Relaxed structures from a DFT study of Ir(cyclo[CCHCHCHCH])(CH2CHCHCH2) adsorbed on Ir(111)

They can include metastable forms and reference structures, such as a clean host or a free molecule. Learned potentials proposed many of the starting structures, and made any amorphous part.

A slab (C9H10Ir151), relaxed in rev-vdW-DF2 with the first 100 atoms held:
170
Lattice="13.643 0 0 -6.8215 11.8152 0 0 0 30" pbc="T T F"
Ir 1.364 0.788 6
Ir 4.093 0.788 6
Ir 6.821 0.788 6
Ir 9.55 0.788 6
Ir 12.279 0.788 6
Ir 0 3.151 6
Ir 2.729 3.151 6
Ir 5.457 3.151 6
Ir 8.186 3.151 6
Ir 10.914 3.151 6
Ir -1.364 5.514 6
Ir 1.364 5.514 6
Ir 4.093 5.514 6
Ir 6.822 5.514 6
Ir 9.55 5.514 6
Ir -2.729 7.877 6
Ir 0 7.877 6
Ir 2.729 7.877 6
Ir 5.457 7.877 6
Ir 8.186 7.877 6
Ir -4.093 10.24 6
Ir -1.364 10.24 6
Ir 1.364 10.24 6
Ir 4.093 10.24 6
Ir 6.822 10.24 6
Ir 0 0 8.228
Ir 2.729 0 8.228
Ir 5.457 0 8.228
Ir 8.186 0 8.228
Ir 10.914 0 8.228
Ir -1.364 2.363 8.228
Ir 1.364 2.363 8.228
Ir 4.093 2.363 8.228
Ir 6.822 2.363 8.228
Ir 9.55 2.363 8.228
Ir -2.729 4.726 8.228
Ir 0 4.726 8.228
Ir 2.729 4.726 8.228
Ir 5.457 4.726 8.228
Ir 8.186 4.726 8.228
Ir -4.093 7.089 8.228
Ir -1.364 7.089 8.228
Ir 1.364 7.089 8.228
Ir 4.093 7.089 8.228
Ir 6.821 7.089 8.228
Ir -5.457 9.452 8.228
Ir -2.729 9.452 8.228
Ir 0 9.452 8.228
Ir 2.729 9.452 8.228
Ir 5.457 9.452 8.228
Ir 0 1.575 10.456
Ir 2.729 1.575 10.456
Ir 5.457 1.575 10.456
Ir 8.186 1.575 10.456
Ir 10.914 1.575 10.456
Ir -1.364 3.938 10.456
Ir 1.364 3.938 10.456
Ir 4.093 3.938 10.456
Ir 6.822 3.938 10.456
Ir 9.55 3.938 10.456
Ir -2.729 6.301 10.456
Ir 0 6.301 10.456
Ir 2.729 6.301 10.456
Ir 5.457 6.301 10.456
Ir 8.186 6.301 10.456
Ir -4.093 8.665 10.456
Ir -1.364 8.665 10.456
Ir 1.364 8.665 10.456
Ir 4.093 8.665 10.456
Ir 6.821 8.665 10.456
Ir -5.457 11.027 10.456
Ir -2.729 11.027 10.456
Ir 0 11.027 10.456
Ir 2.729 11.027 10.456
Ir 5.457 11.027 10.456
Ir 1.364 0.788 12.684
Ir 4.093 0.788 12.684
Ir 6.821 0.788 12.684
Ir 9.55 0.788 12.684
Ir 12.279 0.788 12.684
Ir 0 3.151 12.684
Ir 2.729 3.151 12.684
Ir 5.457 3.151 12.684
Ir 8.186 3.151 12.684
Ir 10.914 3.151 12.684
Ir -1.364 5.514 12.684
Ir 1.364 5.514 12.684
Ir 4.093 5.514 12.684
Ir 6.822 5.514 12.684
Ir 9.55 5.514 12.684
Ir -2.729 7.877 12.684
Ir 0 7.877 12.684
Ir 2.729 7.877 12.684
Ir 5.457 7.877 12.684
Ir 8.186 7.877 12.684
Ir -4.093 10.24 12.684
Ir -1.364 10.24 12.684
Ir 1.364 10.24 12.684
Ir 4.093 10.24 12.684
Ir 6.822 10.24 12.684
Ir -0.001 -0.001 14.946
Ir 5.456 0.004 14.889
Ir 8.19 0.001 14.887
Ir -1.354 2.36 14.912
Ir 1.358 2.352 14.91
Ir 4.08 2.365 14.917
Ir 6.819 2.369 14.889
Ir 9.555 2.364 14.898
Ir -2.725 4.724 14.894
Ir 0.011 4.722 14.891
Ir 2.73 4.744 14.923
Ir 5.455 4.744 14.908
Ir 8.187 4.724 14.889
Ir -4.093 7.091 14.894
Ir -1.358 7.089 14.893
Ir 1.383 7.08 14.915
Ir 4.089 7.09 14.922
Ir 6.808 7.087 14.915
Ir 2.743 9.439 14.906
Ir 5.457 9.447 14.922
Ir -5.459 9.479 14.93
Ir -2.733 9.454 14.887
Ir 0.009 9.45 14.901
Ir -4.112 11.807 14.905
Ir 4.103 11.806 14.906
Ir 2.774 1.584 17.072
Ir 5.477 1.576 17.078
Ir 8.175 1.588 17.083
Ir 10.902 1.579 17.072
Ir 1.347 3.948 17.076
Ir 4.102 3.903 17.069
Ir 6.84 3.932 17.076
Ir 9.555 3.936 17.079
Ir -1.371 3.958 17.077
Ir -2.719 6.297 17.085
Ir -0.028 6.289 17.073
Ir 8.207 6.274 17.068
Ir 6.956 8.585 17.075
Ir -4.04 8.661 17.076
Ir -1.358 8.661 17.076
Ir 1.328 8.692 17.052
Ir -2.7 11.011 17.068
Ir -0.009 11.038 17.078
Ir 2.697 11.068 17.063
Ir 5.401 11.101 17.125
Ir -0.023 1.609 17.189
Ir 5.481 6.298 17.167
Ir 4.043 8.688 17.223
Ir 2.708 6.268 17.287
Ir -5.446 11.018 17.367
Ir 6.033 9.607 19.08
C 1.479 0.537 19.248
C 4.976 6.701 19.21
H 2.447 1.083 19.273
C 0.282 1.387 19.289
C 3.637 6.05 19.309
C 2.601 7.043 19.341
C 4.69 8.191 19.287
C 3.255 8.375 19.302
C -5.255 10.972 19.627
H 13.038 0.917 19.73
H 0.468 2.383 19.71
H 3.52 5.042 19.709
H 2.759 9.274 19.672
H -4.24 10.57 19.716
H 5.781 6.302 19.84
H 1.618 6.894 19.787
C 7.368 10.282 20.467
H 7.805 9.438 21.023
H 6.829 10.959 21.154

A slab (C9H10Ir151), relaxed in rev-vdW-DF2 with the first 100 atoms held:
170
Lattice="13.643 0 0 -6.8215 11.8152 0 0 0 30" pbc="T T F"
Ir 1.364 0.788 6
Ir 4.093 0.788 6
Ir 6.821 0.788 6
Ir 9.55 0.788 6
Ir 12.279 0.788 6
Ir 0 3.151 6
Ir 2.729 3.151 6
Ir 5.457 3.151 6
Ir 8.186 3.151 6
Ir 10.914 3.151 6
Ir -1.364 5.514 6
Ir 1.364 5.514 6
Ir 4.093 5.514 6
Ir 6.822 5.514 6
Ir 9.55 5.514 6
Ir -2.729 7.877 6
Ir 0 7.877 6
Ir 2.729 7.877 6
Ir 5.457 7.877 6
Ir 8.186 7.877 6
Ir -4.093 10.24 6
Ir -1.364 10.24 6
Ir 1.364 10.24 6
Ir 4.093 10.24 6
Ir 6.822 10.24 6
Ir 0 0 8.228
Ir 2.729 0 8.228
Ir 5.457 0 8.228
Ir 8.186 0 8.228
Ir 10.914 0 8.228
Ir -1.364 2.363 8.228
Ir 1.364 2.363 8.228
Ir 4.093 2.363 8.228
Ir 6.822 2.363 8.228
Ir 9.55 2.363 8.228
Ir -2.729 4.726 8.228
Ir 0 4.726 8.228
Ir 2.729 4.726 8.228
Ir 5.457 4.726 8.228
Ir 8.186 4.726 8.228
Ir -4.093 7.089 8.228
Ir -1.364 7.089 8.228
Ir 1.364 7.089 8.228
Ir 4.093 7.089 8.228
Ir 6.821 7.089 8.228
Ir -5.457 9.452 8.228
Ir -2.729 9.452 8.228
Ir 0 9.452 8.228
Ir 2.729 9.452 8.228
Ir 5.457 9.452 8.228
Ir 0 1.575 10.456
Ir 2.729 1.575 10.456
Ir 5.457 1.575 10.456
Ir 8.186 1.575 10.456
Ir 10.914 1.575 10.456
Ir -1.364 3.938 10.456
Ir 1.364 3.938 10.456
Ir 4.093 3.938 10.456
Ir 6.822 3.938 10.456
Ir 9.55 3.938 10.456
Ir -2.729 6.301 10.456
Ir 0 6.301 10.456
Ir 2.729 6.301 10.456
Ir 5.457 6.301 10.456
Ir 8.186 6.301 10.456
Ir -4.093 8.665 10.456
Ir -1.364 8.665 10.456
Ir 1.364 8.665 10.456
Ir 4.093 8.665 10.456
Ir 6.821 8.665 10.456
Ir -5.457 11.027 10.456
Ir -2.729 11.027 10.456
Ir 0 11.027 10.456
Ir 2.729 11.027 10.456
Ir 5.457 11.027 10.456
Ir 1.364 0.788 12.684
Ir 4.093 0.788 12.684
Ir 6.821 0.788 12.684
Ir 9.55 0.788 12.684
Ir 12.279 0.788 12.684
Ir 0 3.151 12.684
Ir 2.729 3.151 12.684
Ir 5.457 3.151 12.684
Ir 8.186 3.151 12.684
Ir 10.914 3.151 12.684
Ir -1.364 5.514 12.684
Ir 1.364 5.514 12.684
Ir 4.093 5.514 12.684
Ir 6.822 5.514 12.684
Ir 9.55 5.514 12.684
Ir -2.729 7.877 12.684
Ir 0 7.877 12.684
Ir 2.729 7.877 12.684
Ir 5.457 7.877 12.684
Ir 8.186 7.877 12.684
Ir -4.093 10.24 12.684
Ir -1.364 10.24 12.684
Ir 1.364 10.24 12.684
Ir 4.093 10.24 12.684
Ir 6.822 10.24 12.684
Ir 0.006 0 14.898
Ir 2.729 0 14.902
Ir -1.355 2.366 14.894
Ir 1.365 2.389 14.937
Ir 4.091 2.364 14.901
Ir 6.822 2.363 14.897
Ir 9.554 2.361 14.901
Ir -2.718 4.733 14.909
Ir 0.011 4.736 14.925
Ir 2.719 4.732 14.926
Ir 5.455 4.727 14.901
Ir 8.189 4.727 14.893
Ir -4.085 7.092 14.9
Ir -1.377 7.096 14.899
Ir 1.361 7.074 14.926
Ir 4.071 7.076 14.937
Ir 6.822 7.089 14.903
Ir -5.452 9.449 14.902
Ir -2.727 9.444 14.899
Ir 0 9.44 14.909
Ir 2.731 9.443 14.894
Ir 5.46 9.446 14.898
Ir -1.363 11.812 14.893
Ir 1.368 11.813 14.9
Ir 4.098 11.812 14.895
Ir -0.01 1.544 17.088
Ir 2.743 1.55 17.078
Ir 5.468 1.566 17.082
Ir 8.189 1.574 17.081
Ir 10.913 1.561 17.085
Ir -1.398 3.89 17.064
Ir 4.145 3.908 17.067
Ir 6.835 3.934 17.082
Ir 9.546 3.929 17.086
Ir -2.775 6.267 17.122
Ir 0 6.301 17.11
Ir 5.487 6.301 17.078
Ir 8.19 6.3 17.086
Ir -4.105 8.672 17.084
Ir -1.357 8.724 17.119
Ir 1.389 8.718 17.065
Ir 4.115 8.688 17.089
Ir 6.829 8.667 17.086
Ir -5.456 11.02 17.086
Ir -2.725 11.025 17.086
Ir 0.006 11.036 17.086
Ir 2.741 11.036 17.085
Ir 5.459 11.027 17.086
Ir 1.372 3.877 17.296
Ir 2.786 6.324 17.297
C 0.492 6.017 19.127
Ir -1.28 7.049 19.21
C 0.675 4.54 19.281
C 1.864 6.594 19.281
C 2.077 4.239 19.354
C 2.824 5.528 19.353
H -0.116 3.893 19.663
H 2.031 7.601 19.665
H 2.49 3.341 19.814
H 3.808 5.618 19.813
H -3.88 7.141 20.419
H -2.584 9.294 20.43
H -2.591 4.993 20.63
C -2.832 7.144 20.727
C -2.097 8.365 20.733
H -0.084 9.16 20.654
C -2.079 5.926 20.881
C -0.67 8.269 20.894
H -1.331 5.839 21.673
H -0.248 7.641 21.683

A slab (C9H10Ir151), relaxed in rev-vdW-DF2 with the first 100 atoms held:
170
Lattice="13.643 0 0 -6.8215 11.8152 0 0 0 30" pbc="T T F"
Ir 1.364 0.788 6
Ir 4.093 0.788 6
Ir 6.821 0.788 6
Ir 9.55 0.788 6
Ir 12.279 0.788 6
Ir 0 3.151 6
Ir 2.729 3.151 6
Ir 5.457 3.151 6
Ir 8.186 3.151 6
Ir 10.914 3.151 6
Ir -1.364 5.514 6
Ir 1.364 5.514 6
Ir 4.093 5.514 6
Ir 6.822 5.514 6
Ir 9.55 5.514 6
Ir -2.729 7.877 6
Ir 0 7.877 6
Ir 2.729 7.877 6
Ir 5.457 7.877 6
Ir 8.186 7.877 6
Ir -4.093 10.24 6
Ir -1.364 10.24 6
Ir 1.364 10.24 6
Ir 4.093 10.24 6
Ir 6.822 10.24 6
Ir 0 0 8.228
Ir 2.729 0 8.228
Ir 5.457 0 8.228
Ir 8.186 0 8.228
Ir 10.914 0 8.228
Ir -1.364 2.363 8.228
Ir 1.364 2.363 8.228
Ir 4.093 2.363 8.228
Ir 6.822 2.363 8.228
Ir 9.55 2.363 8.228
Ir -2.729 4.726 8.228
Ir 0 4.726 8.228
Ir 2.729 4.726 8.228
Ir 5.457 4.726 8.228
Ir 8.186 4.726 8.228
Ir -4.093 7.089 8.228
Ir -1.364 7.089 8.228
Ir 1.364 7.089 8.228
Ir 4.093 7.089 8.228
Ir 6.821 7.089 8.228
Ir -5.457 9.452 8.228
Ir -2.729 9.452 8.228
Ir 0 9.452 8.228
Ir 2.729 9.452 8.228
Ir 5.457 9.452 8.228
Ir 0 1.575 10.456
Ir 2.729 1.575 10.456
Ir 5.457 1.575 10.456
Ir 8.186 1.575 10.456
Ir 10.914 1.575 10.456
Ir -1.364 3.938 10.456
Ir 1.364 3.938 10.456
Ir 4.093 3.938 10.456
Ir 6.822 3.938 10.456
Ir 9.55 3.938 10.456
Ir -2.729 6.301 10.456
Ir 0 6.301 10.456
Ir 2.729 6.301 10.456
Ir 5.457 6.301 10.456
Ir 8.186 6.301 10.456
Ir -4.093 8.665 10.456
Ir -1.364 8.665 10.456
Ir 1.364 8.665 10.456
Ir 4.093 8.665 10.456
Ir 6.821 8.665 10.456
Ir -5.457 11.027 10.456
Ir -2.729 11.027 10.456
Ir 0 11.027 10.456
Ir 2.729 11.027 10.456
Ir 5.457 11.027 10.456
Ir 1.364 0.788 12.684
Ir 4.093 0.788 12.684
Ir 6.821 0.788 12.684
Ir 9.55 0.788 12.684
Ir 12.279 0.788 12.684
Ir 0 3.151 12.684
Ir 2.729 3.151 12.684
Ir 5.457 3.151 12.684
Ir 8.186 3.151 12.684
Ir 10.914 3.151 12.684
Ir -1.364 5.514 12.684
Ir 1.364 5.514 12.684
Ir 4.093 5.514 12.684
Ir 6.822 5.514 12.684
Ir 9.55 5.514 12.684
Ir -2.729 7.877 12.684
Ir 0 7.877 12.684
Ir 2.729 7.877 12.684
Ir 5.457 7.877 12.684
Ir 8.186 7.877 12.684
Ir -4.093 10.24 12.684
Ir -1.364 10.24 12.684
Ir 1.364 10.24 12.684
Ir 4.093 10.24 12.684
Ir 6.822 10.24 12.684
Ir 2.724 0.005 14.92
Ir 10.921 0.012 14.925
Ir -1.348 2.338 14.93
Ir 1.351 2.349 14.936
Ir 4.094 2.356 14.89
Ir 6.826 2.362 14.891
Ir 9.559 2.355 14.913
Ir -2.722 4.715 14.899
Ir 0.004 4.719 14.895
Ir 2.729 4.728 14.89
Ir 5.463 4.732 14.887
Ir 8.192 4.719 14.887
Ir -4.091 7.086 14.886
Ir -1.366 7.094 14.9
Ir 1.359 7.095 14.898
Ir 4.092 7.094 14.896
Ir 6.817 7.086 14.89
Ir -5.451 9.444 14.884
Ir -2.727 9.482 14.924
Ir -0.007 9.471 14.911
Ir 2.726 9.461 14.894
Ir 5.449 9.475 14.93
Ir -1.372 11.809 14.921
Ir 1.355 11.812 14.92
Ir 6.813 11.809 14.931
Ir 5.468 1.629 17.066
Ir 8.183 1.587 17.074
Ir 10.902 1.6 17.146
Ir 2.81 1.738 17.092
Ir 9.54 3.949 17.074
Ir -1.355 3.978 17.07
Ir 1.366 3.987 17.084
Ir 4.114 3.974 17.073
Ir 6.831 3.955 17.08
Ir -2.729 6.29 17.081
Ir -0.001 6.311 17.084
Ir 2.724 6.316 17.084
Ir 5.458 6.299 17.076
Ir 8.184 6.291 17.081
Ir -4.103 8.625 17.07
Ir -1.376 8.634 17.064
Ir 4.071 8.634 17.081
Ir 6.826 8.625 17.067
Ir 1.362 8.658 17.081
Ir -5.491 10.886 17.056
Ir 2.676 11 17.073
Ir -0.035 11.034 17.214
Ir 0.041 1.572 17.311
Ir -2.743 11.042 17.281
Ir 5.418 10.97 17.292
Ir 1.955 0.384 19.041
C 11.366 1.352 19.227
C -0.85 1.793 19.33
C -0.616 11.069 19.273
C 4.588 11.688 19.306
C 0.012 0.633 19.388
C -2.1 10.853 19.367
C 5.945 11.241 19.377
H -2.377 9.82 19.622
H 3.729 11.096 19.63
H 6.52 0.226 19.68
H -0.581 2.775 19.721
H -0.046 10.254 19.743
H 10.607 1.879 19.816
H 6.261 10.296 19.819
C 3.905 0.027 20.082
H 4.355 1.023 20.189
C -4.063 11.529 20.885
H -4.313 10.476 21.058
H 2.491 0.389 21.702

A slab (C9H10Ir151), relaxed in rev-vdW-DF2 with the first 100 atoms held:
170
Lattice="13.643 0 0 -6.8215 11.8152 0 0 0 30" pbc="T T F"
Ir 1.364 0.788 6
Ir 4.093 0.788 6
Ir 6.821 0.788 6
Ir 9.55 0.788 6
Ir 12.279 0.788 6
Ir 0 3.151 6
Ir 2.729 3.151 6
Ir 5.457 3.151 6
Ir 8.186 3.151 6
Ir 10.914 3.151 6
Ir -1.364 5.514 6
Ir 1.364 5.514 6
Ir 4.093 5.514 6
Ir 6.822 5.514 6
Ir 9.55 5.514 6
Ir -2.729 7.877 6
Ir 0 7.877 6
Ir 2.729 7.877 6
Ir 5.457 7.877 6
Ir 8.186 7.877 6
Ir -4.093 10.24 6
Ir -1.364 10.24 6
Ir 1.364 10.24 6
Ir 4.093 10.24 6
Ir 6.822 10.24 6
Ir 0 0 8.228
Ir 2.729 0 8.228
Ir 5.457 0 8.228
Ir 8.186 0 8.228
Ir 10.914 0 8.228
Ir -1.364 2.363 8.228
Ir 1.364 2.363 8.228
Ir 4.093 2.363 8.228
Ir 6.822 2.363 8.228
Ir 9.55 2.363 8.228
Ir -2.729 4.726 8.228
Ir 0 4.726 8.228
Ir 2.729 4.726 8.228
Ir 5.457 4.726 8.228
Ir 8.186 4.726 8.228
Ir -4.093 7.089 8.228
Ir -1.364 7.089 8.228
Ir 1.364 7.089 8.228
Ir 4.093 7.089 8.228
Ir 6.821 7.089 8.228
Ir -5.457 9.452 8.228
Ir -2.729 9.452 8.228
Ir 0 9.452 8.228
Ir 2.729 9.452 8.228
Ir 5.457 9.452 8.228
Ir 0 1.575 10.456
Ir 2.729 1.575 10.456
Ir 5.457 1.575 10.456
Ir 8.186 1.575 10.456
Ir 10.914 1.575 10.456
Ir -1.364 3.938 10.456
Ir 1.364 3.938 10.456
Ir 4.093 3.938 10.456
Ir 6.822 3.938 10.456
Ir 9.55 3.938 10.456
Ir -2.729 6.301 10.456
Ir 0 6.301 10.456
Ir 2.729 6.301 10.456
Ir 5.457 6.301 10.456
Ir 8.186 6.301 10.456
Ir -4.093 8.665 10.456
Ir -1.364 8.665 10.456
Ir 1.364 8.665 10.456
Ir 4.093 8.665 10.456
Ir 6.821 8.665 10.456
Ir -5.457 11.027 10.456
Ir -2.729 11.027 10.456
Ir 0 11.027 10.456
Ir 2.729 11.027 10.456
Ir 5.457 11.027 10.456
Ir 1.364 0.788 12.684
Ir 4.093 0.788 12.684
Ir 6.821 0.788 12.684
Ir 9.55 0.788 12.684
Ir 12.279 0.788 12.684
Ir 0 3.151 12.684
Ir 2.729 3.151 12.684
Ir 5.457 3.151 12.684
Ir 8.186 3.151 12.684
Ir 10.914 3.151 12.684
Ir -1.364 5.514 12.684
Ir 1.364 5.514 12.684
Ir 4.093 5.514 12.684
Ir 6.822 5.514 12.684
Ir 9.55 5.514 12.684
Ir -2.729 7.877 12.684
Ir 0 7.877 12.684
Ir 2.729 7.877 12.684
Ir 5.457 7.877 12.684
Ir 8.186 7.877 12.684
Ir -4.093 10.24 12.684
Ir -1.364 10.24 12.684
Ir 1.364 10.24 12.684
Ir 4.093 10.24 12.684
Ir 6.822 10.24 12.684
Ir -0.001 0.002 14.894
Ir 2.733 0.003 14.905
Ir 8.166 -0.001 14.918
Ir 10.904 0.002 14.896
Ir 1.368 2.361 14.89
Ir 4.104 2.361 14.893
Ir 6.835 2.374 14.914
Ir 9.548 2.379 14.924
Ir 12.276 2.36 14.889
Ir 0 4.725 14.891
Ir 2.736 4.729 14.891
Ir 5.476 4.724 14.911
Ir 8.194 4.726 14.927
Ir 10.894 4.717 14.916
Ir -4.082 7.087 14.906
Ir -1.362 7.096 14.901
Ir 1.364 7.093 14.891
Ir 4.105 7.089 14.897
Ir 6.851 7.076 14.927
Ir -5.445 9.445 14.904
Ir -2.722 9.46 14.944
Ir -0.017 9.458 14.916
Ir 2.724 9.457 14.893
Ir 5.463 9.452 14.888
Ir -1.359 11.807 14.919
Ir -2.607 6.227 17.046
Ir 8.175 1.527 17.076
Ir 0.003 1.573 17.081
Ir 2.713 1.601 17.07
Ir 5.46 1.613 17.069
Ir 10.938 1.558 17.075
Ir -1.341 3.911 17.06
Ir 1.371 3.934 17.081
Ir 4.076 3.94 17.078
Ir 0.049 6.293 17.067
Ir 2.737 6.298 17.077
Ir 5.431 6.328 17.064
Ir 1.395 8.654 17.067
Ir 4.088 8.674 17.08
Ir 6.796 8.698 17.073
Ir -4.147 8.775 17.12
Ir -5.477 11.037 17.07
Ir 2.728 11.018 17.078
Ir 5.441 11.036 17.087
Ir 6.793 3.958 17.18
Ir 8.173 6.328 17.248
Ir -0.033 11.001 17.22
Ir -2.739 11.097 17.165
Ir 9.563 3.898 17.285
Ir -1.364 8.605 17.256
Ir -3.336 7.471 19.063
C 7.292 4.319 19.239
C -0.894 10.531 19.221
C -2.226 11.188 19.234
C 8.597 3.61 19.316
C 7.638 5.781 19.308
C -0.902 9.04 19.346
C 9.667 4.56 19.354
C 9.077 5.939 19.368
H 0.115 8.642 19.483
H 4.623 0.415 19.578
H 8.676 2.581 19.67
H 6.932 6.511 19.706
H -3.026 10.638 19.749
H 10.654 4.357 19.77
H -0.094 11.033 19.797
H 6.473 3.952 19.869
C -1.885 8.328 20.243
H -1.404 7.49 20.777
H -2.404 8.989 20.962
